Relaxed structures: Pnma Co2Si(101) on P63/mmc SrCuAs(11-20)

2 cells of Co2Si(101) on 1 of SrCuAs(11-20), with [010] along [1-100]; the film is strained by +0.5% and +0.4% in the plane and −0.2% along its normal. The learned potential PET-MAD placed the film on the substrate, for up to three pairs of terminations. DFT then relaxed up to 6 Å on each side of the interface, with the rest of the substrate held and the rest of the film rigid, and the same atoms of each slab alone.

The interface (22 As, 48 Co, 22 Cu, 24 Si and 22 Sr atoms), relaxed in r2SCAN+rVV10:
138
Lattice="7.3473 0 0 0 8.5123 0 0 0 48" pbc="T T F"
As 2.3 2.123 7.299
Sr 0 4.257 7.336
As 5.05 6.378 7.3
Sr 0.003 8.511 7.337
Cu 4.589 2.126 7.663
Cu 2.756 6.377 7.661
As 6.165 2.127 9.426
As 1.184 6.384 9.431
Cu 1.273 2.129 9.456
Sr 3.673 4.254 9.466
Cu 6.076 6.385 9.457
Sr 3.672 8.511 9.463
Sr 7.346 0 11.575
As 2.443 2.125 11.584
Cu 4.895 2.128 11.564
Sr 0.001 4.254 11.576
Cu 2.455 6.385 11.566
As 4.906 6.382 11.585
Sr 3.674 0 13.677
Cu 1.225 2.128 13.677
As 6.123 2.128 13.677
Sr 3.674 4.256 13.677
As 1.225 6.384 13.677
Cu 6.123 6.384 13.677
Sr 0 0 15.798
As 2.449 2.128 15.798
Cu 4.898 2.128 15.798
Sr 0 4.256 15.798
Cu 2.449 6.384 15.798
As 4.898 6.384 15.798
Sr 3.674 0 17.919
Cu 1.225 2.128 17.919
As 6.123 2.128 17.919
Sr 3.674 4.256 17.919
As 1.225 6.384 17.919
Cu 6.123 6.384 17.919
Sr 0 0 20.04
As 2.449 2.128 20.04
Cu 4.898 2.128 20.04
Sr 0 4.256 20.04
Cu 2.449 6.384 20.04
As 4.898 6.384 20.04
Sr 3.674 0 22.161
Cu 1.225 2.128 22.161
As 6.123 2.128 22.161
Sr 3.674 4.256 22.161
As 1.225 6.384 22.161
Cu 6.123 6.384 22.161
Sr 0.001 0.015 24.222
Cu 4.861 2.141 24.245
Sr 0.004 4.247 24.215
As 2.468 2.129 24.263
Cu 2.482 6.374 24.259
As 4.896 6.377 24.297
Cu 1.276 2.142 26.294
As 6.044 2.184 26.292
As 1.269 6.379 26.321
Cu 6.146 6.372 26.342
Sr 3.72 8.421 26.584
Sr 3.697 4.29 26.669
Sr 0.017 0.158 28.053
Sr 0.1 4.195 28.086
As 2.439 1.868 28.523
Cu 4.868 2.085 28.597
Cu 2.064 6.44 28.694
As 5.419 6.473 28.816
Co 2.033 8.483 30.071
Co 5.481 8.372 30.16
Si 3.738 3.553 30.408
Co 3.725 6.63 30.448
Co 5.566 4.855 30.539
Co 0.047 6.684 30.456
Co 1.894 4.884 30.634
Co 1.851 2.318 30.762
Si 0.045 3.586 30.811
Co 5.606 2.275 30.889
Si 0.073 0.55 31.121
Si 3.754 0.669 31.21
Si 1.885 6.832 31.838
Si 5.576 6.756 31.899
Co 3.756 5.052 32.277
Co 0.047 5.138 32.36
Co 1.906 0.595 32.568
Co 5.577 0.577 32.601
Co 3.736 2.443 32.604
Co 0.07 2.34 32.694
Si 1.887 3.744 32.769
Si 5.591 3.745 32.809
Co 3.731 7.412 33.064
Co 0.065 7.461 33.087
Co 1.906 5.749 33.927
Co 5.567 5.742 33.975
Si 3.735 0.88 34.285
Si 0.067 0.85 34.382
Co 1.903 2.21 34.481
Co 5.571 2.206 34.497
Co 0.067 4.055 34.503
Co 3.736 4.058 34.492
Co 1.915 8.101 34.798
Co 5.56 8.095 34.797
Si 0.07 6.379 35.113
Si 3.73 6.381 35.119
Si 1.902 4.071 35.873
Si 5.575 4.071 35.873
Co 0.064 2.307 36.218
Co 3.737 2.307 36.218
Co 1.901 6.375 36.505
Co 5.575 6.375 36.505
Co 0.063 8.194 36.561
Co 3.737 8.194 36.561
Si 1.901 1.006 36.701
Si 5.574 1.006 36.701
Co 0.064 4.692 37.007
Co 3.738 4.692 37.007
Co 1.899 2.97 37.871
Co 5.573 2.97 37.871
Si 0.064 6.644 38.26
Si 3.737 6.644 38.26
Co 1.899 7.978 38.405
Co 5.573 7.978 38.405
Co 0.065 1.311 38.452
Co 3.738 1.311 38.452
Co 1.9 5.32 38.684
Co 5.574 5.32 38.684
Si 0.063 3.67 39.002
Si 3.736 3.67 39.002
Si 1.9 1.106 40.004
Si 5.574 1.106 40.004
Co 0.063 8.093 40.173
Co 3.737 8.093 40.173
Co 1.9 3.57 40.347
Co 5.574 3.57 40.347
Co 0.065 5.47 40.405
Co 3.738 5.47 40.405
Si 1.901 6.762 40.519
Si 5.575 6.762 40.519
Co 0.062 2.196 40.721
Co 3.736 2.196 40.721

The strained slab of Pnma Co2Si(101) alone (48 Co and 24 Si atoms), relaxed in r2SCAN+rVV10:
72
Lattice="7.3473 0 0 0 8.5123 0 0 0 24" pbc="T T F"
Co 1.905 8.149 6.772
Co 5.578 8.149 6.771
Si 0.068 3.605 6.887
Si 3.742 3.605 6.887
Co 1.905 4.925 7.111
Co 5.578 4.925 7.111
Co 0.068 6.839 7.152
Co 3.742 6.839 7.152
Co 1.905 2.33 7.343
Co 5.578 2.33 7.343
Si 0.068 0.838 7.4
Si 3.742 0.838 7.4
Si 1.905 6.723 8.512
Si 5.578 6.723 8.512
Co 0.068 5.076 8.785
Co 3.742 5.076 8.785
Co 1.905 0.578 9.04
Co 5.578 0.578 9.04
Co 0.068 2.389 9.107
Co 3.742 2.389 9.107
Si 1.905 3.738 9.233
Si 5.578 3.738 9.233
Co 0.068 7.417 9.642
Co 3.742 7.417 9.642
Co 1.905 5.687 10.494
Co 5.578 5.687 10.494
Si 0.068 0.87 10.791
Si 3.741 0.87 10.791
Co 1.905 2.196 10.954
Co 5.578 2.196 10.954
Co 0.068 4.016 10.979
Co 3.742 4.016 10.979
Co 1.904 8.089 11.293
Co 5.578 8.089 11.293
Si 0.068 6.342 11.633
Si 3.742 6.342 11.633
Si 1.905 4.047 12.363
Si 5.579 4.047 12.363
Co 0.068 2.284 12.709
Co 3.741 2.284 12.709
Co 1.905 6.351 12.996
Co 5.578 6.351 12.996
Co 0.067 8.171 13.052
Co 3.741 8.171 13.052
Si 1.905 0.983 13.192
Si 5.578 0.983 13.192
Co 0.068 4.669 13.498
Co 3.741 4.669 13.498
Co 1.903 2.946 14.362
Co 5.577 2.946 14.362
Si 0.067 6.621 14.751
Si 3.741 6.621 14.751
Co 0.068 1.288 14.942
Co 3.742 1.288 14.942
Co 1.903 7.955 14.896
Co 5.577 7.955 14.896
Co 1.904 5.297 15.174
Co 5.578 5.297 15.174
Si 0.067 3.646 15.493
Si 3.74 3.646 15.493
Si 1.904 1.083 16.495
Si 5.578 1.083 16.495
Co 0.067 8.07 16.664
Co 3.741 8.07 16.664
Co 1.904 3.547 16.838
Co 5.577 3.547 16.838
Co 0.068 5.446 16.896
Co 3.742 5.446 16.896
Si 1.905 6.739 17.011
Si 5.579 6.739 17.011
Co 0.066 2.172 17.212
Co 3.74 2.172 17.212

The interface (22 As, 48 Co, 22 Cu, 24 Si and 22 Sr atoms), relaxed in r2SCAN+rVV10:
138
Lattice="7.3473 0 0 0 8.5123 0 0 0 48" pbc="T T F"
As 2.3 2.123 7.123
As 5.05 6.378 7.124
Sr 0 4.257 7.16
Sr 0.003 8.511 7.161
Cu 4.589 2.126 7.487
Cu 2.756 6.377 7.485
Cu 1.273 2.129 9.28
As 6.165 2.127 9.25
Sr 3.673 4.254 9.29
As 1.184 6.384 9.255
Cu 6.076 6.385 9.281
Sr 3.672 8.511 9.287
Sr 7.346 0 11.399
As 2.443 2.125 11.408
Cu 4.895 2.128 11.388
Sr 0.001 4.254 11.4
Cu 2.455 6.385 11.39
As 4.906 6.382 11.409
Sr 3.674 0 13.501
Cu 1.225 2.128 13.501
As 6.123 2.128 13.501
Sr 3.674 4.256 13.501
As 1.225 6.384 13.501
Cu 6.123 6.384 13.501
Sr 0 0 15.622
As 2.449 2.128 15.622
Cu 4.898 2.128 15.622
Sr 0 4.256 15.622
Cu 2.449 6.384 15.622
As 4.898 6.384 15.622
Sr 3.674 0 17.743
Cu 1.225 2.128 17.743
As 6.123 2.128 17.743
Sr 3.674 4.256 17.743
As 1.225 6.384 17.743
Cu 6.123 6.384 17.743
Sr 0 0 19.864
As 2.449 2.128 19.864
Cu 4.898 2.128 19.864
Sr 0 4.256 19.864
Cu 2.449 6.384 19.864
As 4.898 6.384 19.864
Sr 3.674 0 21.985
Cu 1.225 2.128 21.985
As 6.123 2.128 21.985
Sr 3.674 4.256 21.985
As 1.225 6.384 21.985
Cu 6.123 6.384 21.985
Sr 0.006 0.017 24.057
As 2.475 2.146 24.06
Cu 4.865 2.174 24.057
Sr 0.014 4.291 24.078
Cu 2.455 6.392 24.11
As 4.898 6.4 24.132
Cu 1.183 2.174 26.026
As 6.095 2.229 26.084
As 1.252 6.418 26.24
Cu 6.156 6.42 26.216
Sr 3.683 8.433 26.293
Sr 3.714 4.45 26.465
Sr 0.024 0.175 27.998
As 2.487 2.091 28.015
Cu 4.864 2.048 28.103
Sr 0.038 4.303 28.215
Cu 2.06 6.562 28.676
As 5.293 6.484 28.807
Co 3.609 1.201 30.187
Si 5.436 2.795 30.162
Si 1.837 2.897 30.163
Co 7.266 1.19 30.514
Co 3.651 6.968 30.45
Co 7.215 6.989 30.471
Co 5.417 5.018 30.571
Co 1.792 5.098 30.641
Si 1.772 8.25 30.697
Si 5.425 8.374 30.782
Co 7.293 3.402 31.252
Co 3.624 3.381 31.363
Co 1.785 1.697 32.063
Co 5.422 1.725 32.121
Si 7.273 5.465 32.143
Si 3.62 5.463 32.179
Co 3.599 0.031 32.425
Co 1.768 6.759 32.447
Co 7.278 0.021 32.503
Co 5.443 6.756 32.455
Co 1.758 4.141 32.851
Co 5.478 4.146 32.854
Si 7.29 2.342 33.225
Si 3.596 2.308 33.28
Si 5.433 0.037 33.88
Si 1.776 0.054 33.88
Co 3.6 6.836 34.185
Co 7.289 6.821 34.195
Co 1.762 2.372 34.575
Co 5.452 2.374 34.58
Co 3.612 4.212 34.563
Co 7.286 4.201 34.588
Si 1.773 5.539 34.739
Si 5.447 5.545 34.732
Co 3.608 0.682 35.059
Co 7.279 0.681 35.06
Co 1.77 7.532 35.926
Co 5.444 7.532 35.926
Si 3.608 2.664 36.261
Si 7.282 2.664 36.261
Co 1.771 3.989 36.436
Co 5.445 3.989 36.436
Co 3.608 5.829 36.449
Co 7.282 5.829 36.449
Co 1.771 1.371 36.76
Co 5.445 1.371 36.76
Si 3.608 8.127 37.085
Si 7.282 8.127 37.085
Si 1.772 5.844 37.794
Si 5.446 5.844 37.794
Co 3.608 4.083 38.173
Co 7.281 4.083 38.173
Co 3.607 1.433 38.497
Co 7.281 1.433 38.497
Co 1.772 8.162 38.48
Co 5.446 8.162 38.48
Si 1.772 2.783 38.684
Si 5.446 2.783 38.684
Co 3.608 6.508 38.943
Co 7.282 6.508 38.943
Co 1.77 4.781 39.794
Co 5.443 4.781 39.794
Co 1.768 1.226 40.3
Co 5.441 1.226 40.3
Co 3.612 3.078 40.286
Co 7.286 3.078 40.286
Si 3.607 8.444 40.277
Si 7.281 8.444 40.277
Co 1.774 7.046 40.601
Co 5.448 7.046 40.601
Si 3.606 5.365 40.886
Si 7.28 5.365 40.886

The strained slab of Pnma Co2Si(101) alone (48 Co and 24 Si atoms), relaxed in r2SCAN+rVV10:
72
Lattice="7.3473 0 0 0 8.5123 0 0 0 24" pbc="T T F"
Si 1.858 2.962 6.602
Si 5.531 2.961 6.601
Co 0.021 1.259 6.882
Co 3.695 1.259 6.882
Si 1.858 8.367 7.146
Si 5.531 8.368 7.146
Co 1.858 5.269 7.191
Co 5.531 5.269 7.191
Co 0.021 7.073 7.196
Co 3.695 7.073 7.196
Co 0.021 3.524 7.694
Co 3.695 3.524 7.694
Co 1.858 1.817 8.561
Co 5.531 1.817 8.561
Si 0.021 5.534 8.797
Si 3.695 5.535 8.797
Co 0.021 0.17 9.005
Co 3.695 0.17 9.005
Co 1.858 6.879 9.013
Co 5.531 6.879 9.013
Co 1.858 4.231 9.32
Co 5.532 4.231 9.321
Si 0.021 2.493 9.697
Si 3.695 2.493 9.697
Si 1.858 0.204 10.394
Si 5.531 0.204 10.394
Co 0.021 6.983 10.725
Co 3.695 6.983 10.725
Co 1.858 2.508 11.059
Co 5.532 2.508 11.059
Co 0.021 4.347 11.067
Co 3.695 4.347 11.067
Si 1.858 5.677 11.232
Si 5.532 5.677 11.232
Co 0.021 0.834 11.568
Co 3.695 0.834 11.568
Co 1.857 7.67 12.427
Co 5.53 7.67 12.427
Si 0.021 2.801 12.763
Si 3.695 2.801 12.763
Co 1.858 4.126 12.937
Co 5.532 4.126 12.937
Co 0.021 5.967 12.951
Co 3.695 5.967 12.951
Co 1.858 1.508 13.261
Co 5.532 1.508 13.261
Si 0.021 8.265 13.587
Si 3.695 8.265 13.587
Si 1.859 5.982 14.295
Si 5.532 5.982 14.295
Co 0.021 4.221 14.674
Co 3.694 4.221 14.674
Co 0.02 1.571 14.999
Co 3.693 1.571 14.999
Co 1.859 8.3 14.982
Co 5.532 8.3 14.982
Si 1.859 2.921 15.186
Si 5.532 2.921 15.186
Co 0.021 6.646 15.445
Co 3.695 6.646 15.445
Co 1.856 4.919 16.296
Co 5.53 4.919 16.296
Si 0.02 0.069 16.779
Si 3.694 0.069 16.779
Co 1.854 1.364 16.802
Co 5.528 1.364 16.802
Co 0.025 3.215 16.788
Co 3.698 3.215 16.788
Co 1.861 7.183 17.102
Co 5.535 7.183 17.102
Si 0.019 5.502 17.388
Si 3.693 5.502 17.388

The interface (22 As, 48 Co, 22 Cu, 24 Si and 22 Sr atoms), relaxed in r2SCAN+rVV10:
138
Lattice="7.3473 0 0 0 8.5123 0 0 0 48" pbc="T T F"
As 2.3 2.123 7.002
Sr 0 4.257 7.039
As 5.05 6.378 7.003
Sr 0.003 8.511 7.04
Cu 4.589 2.126 7.367
Cu 2.756 6.377 7.365
As 6.165 2.127 9.13
As 1.184 6.384 9.135
Cu 1.273 2.129 9.159
Sr 3.673 4.254 9.17
Cu 6.076 6.385 9.161
Sr 3.672 8.511 9.167
Sr 7.346 0 11.279
As 2.443 2.125 11.287
Cu 4.895 2.128 11.267
Sr 0.001 4.254 11.279
Cu 2.455 6.385 11.269
As 4.906 6.382 11.289
Sr 3.674 0 13.381
Cu 1.225 2.128 13.381
As 6.123 2.128 13.381
Sr 3.674 4.256 13.381
As 1.225 6.384 13.381
Cu 6.123 6.384 13.381
Sr 0 0 15.502
As 2.449 2.128 15.502
Cu 4.898 2.128 15.502
Sr 0 4.256 15.502
Cu 2.449 6.384 15.502
As 4.898 6.384 15.502
Sr 3.674 0 17.623
Cu 1.225 2.128 17.623
As 6.123 2.128 17.623
Sr 3.674 4.256 17.623
As 1.225 6.384 17.623
Cu 6.123 6.384 17.623
Sr 0 0 19.744
As 2.449 2.128 19.744
Cu 4.898 2.128 19.744
Sr 0 4.256 19.744
Cu 2.449 6.384 19.744
As 4.898 6.384 19.744
Sr 3.674 0 21.865
Cu 1.225 2.128 21.865
As 6.123 2.128 21.865
Sr 3.674 4.256 21.865
As 1.225 6.384 21.865
Cu 6.123 6.384 21.865
Cu 4.868 2.107 23.945
Sr 0 4.25 23.936
Sr 7.344 8.487 23.914
As 2.46 2.087 23.971
Cu 2.473 6.365 23.969
As 4.873 6.391 23.987
Cu 1.205 2.134 25.995
As 6.12 2.167 25.973
As 1.284 6.283 26.039
Cu 6.031 6.272 26.048
Sr 3.631 4.115 26.234
Sr 3.656 8.506 26.37
Sr 7.263 8.363 27.639
Sr 7.322 4.393 28.075
Cu 5.337 2.087 28.241
As 2.06 2.169 28.293
As 4.764 6.051 28.31
Cu 2.347 6.364 28.381
Co 3.731 1.691 29.937
Si 1.965 0.257 30.015
Si 5.59 0.429 30.045
Co 0.14 1.725 29.963
Co 5.425 3.753 30.044
Co 2.006 3.643 30.057
Co 3.804 7.483 30.167
Co 0.097 7.596 30.382
Si 1.886 5.861 30.622
Si 5.65 5.922 30.657
Si 0.06 3.608 31.272
Si 3.744 3.528 31.439
Co 1.944 1.842 31.735
Co 5.594 1.926 31.719
Co 3.766 5.871 32.016
Si 3.775 0.545 32.14
Co 0.092 5.893 32.063
Co 1.981 7.688 32.078
Co 5.59 7.725 32.061
Si 0.101 0.551 32.204
Co 1.89 4.228 32.538
Co 5.615 4.247 32.571
Co 0.085 2.54 33.365
Co 3.762 2.494 33.435
Si 1.94 6.175 33.773
Si 5.598 6.191 33.773
Co 1.919 0.843 33.937
Co 5.614 0.849 33.918
Co 0.099 7.534 33.914
Co 3.773 7.542 33.901
Co 0.096 4.885 34.248
Co 3.763 4.877 34.235
Si 1.916 3.148 34.568
Si 5.611 3.143 34.574
Si 0.094 0.869 35.307
Si 3.768 0.869 35.307
Co 1.93 7.625 35.646
Co 5.603 7.625 35.646
Co 0.093 3.157 35.953
Co 3.767 3.157 35.953
Co 1.929 4.985 35.976
Co 5.603 4.985 35.976
Si 0.093 6.325 36.121
Si 3.767 6.325 36.121
Co 1.93 1.466 36.494
Co 5.603 1.466 36.494
Co 0.091 8.31 37.319
Co 3.765 8.31 37.319
Si 1.93 3.446 37.7
Si 5.604 3.446 37.7
Co 0.092 4.772 37.833
Co 3.766 4.772 37.833
Co 1.93 6.598 37.817
Co 5.603 6.598 37.817
Co 0.093 2.141 38.17
Co 3.767 2.141 38.17
Si 1.93 0.413 38.54
Si 5.603 0.413 38.54
Si 0.094 6.706 39.116
Si 3.768 6.706 39.116
Co 1.929 4.934 39.605
Co 5.603 4.934 39.605
Co 1.93 2.301 39.837
Co 5.603 2.301 39.837
Co 0.093 0.415 39.869
Co 3.767 0.415 39.869
Si 0.093 3.624 40.03
Si 3.766 3.624 40.03
Co 1.931 7.283 40.269
Co 5.604 7.283 40.269
Co 0.091 5.683 41.021
Co 3.765 5.683 41.021

The strained slab of Pnma Co2Si(101) alone (48 Co and 24 Si atoms), relaxed in r2SCAN+rVV10:
72
Lattice="7.3473 0 0 0 8.5123 0 0 0 25.6" pbc="T T F"
Si 1.927 0.335 7.221
Si 5.601 0.335 7.221
Co 0.091 1.629 7.375
Co 3.764 1.629 7.375
Co 1.928 3.517 7.379
Co 5.601 3.516 7.378
Co 0.091 7.496 7.603
Co 3.764 7.496 7.603
Si 1.927 5.779 7.912
Si 5.601 5.778 7.913
Si 0.09 3.527 8.66
Si 3.764 3.526 8.661
Co 1.927 1.804 9.053
Co 5.601 1.804 9.053
Co 0.09 5.823 9.338
Co 3.764 5.823 9.338
Co 1.927 7.627 9.347
Co 5.601 7.627 9.347
Si 0.091 0.471 9.466
Si 3.764 0.471 9.466
Co 1.927 4.18 9.858
Co 5.601 4.18 9.858
Co 0.09 2.448 10.703
Co 3.764 2.448 10.703
Si 1.927 6.126 11.062
Si 5.601 6.126 11.062
Co 1.928 0.772 11.226
Co 5.601 0.772 11.226
Co 0.09 7.471 11.208
Co 3.764 7.471 11.208
Co 0.09 4.819 11.546
Co 3.764 4.819 11.545
Si 1.927 3.08 11.87
Si 5.601 3.08 11.87
Si 0.091 0.801 12.608
Si 3.765 0.801 12.608
Co 1.927 7.556 12.947
Co 5.601 7.556 12.947
Co 0.09 3.089 13.254
Co 3.764 3.089 13.254
Co 1.927 4.916 13.277
Co 5.6 4.916 13.277
Si 0.091 6.256 13.422
Si 3.764 6.256 13.422
Co 1.927 1.397 13.794
Co 5.601 1.397 13.794
Co 0.089 8.241 14.62
Co 3.763 8.241 14.62
Si 1.928 3.377 15
Si 5.601 3.377 15
Co 0.09 4.703 15.134
Co 3.763 4.703 15.134
Co 1.927 6.53 15.117
Co 5.601 6.53 15.117
Co 0.09 2.072 15.471
Co 3.764 2.072 15.471
Si 1.927 0.344 15.841
Si 5.601 0.344 15.841
Si 0.091 6.637 16.416
Si 3.765 6.637 16.416
Co 1.926 4.865 16.906
Co 5.6 4.865 16.906
Co 1.927 2.232 17.137
Co 5.601 2.232 17.137
Co 0.091 0.346 17.169
Co 3.764 0.346 17.169
Si 0.09 3.555 17.33
Si 3.764 3.555 17.33
Co 1.928 7.215 17.569
Co 5.602 7.215 17.569
Co 0.089 5.614 18.322
Co 3.762 5.614 18.322
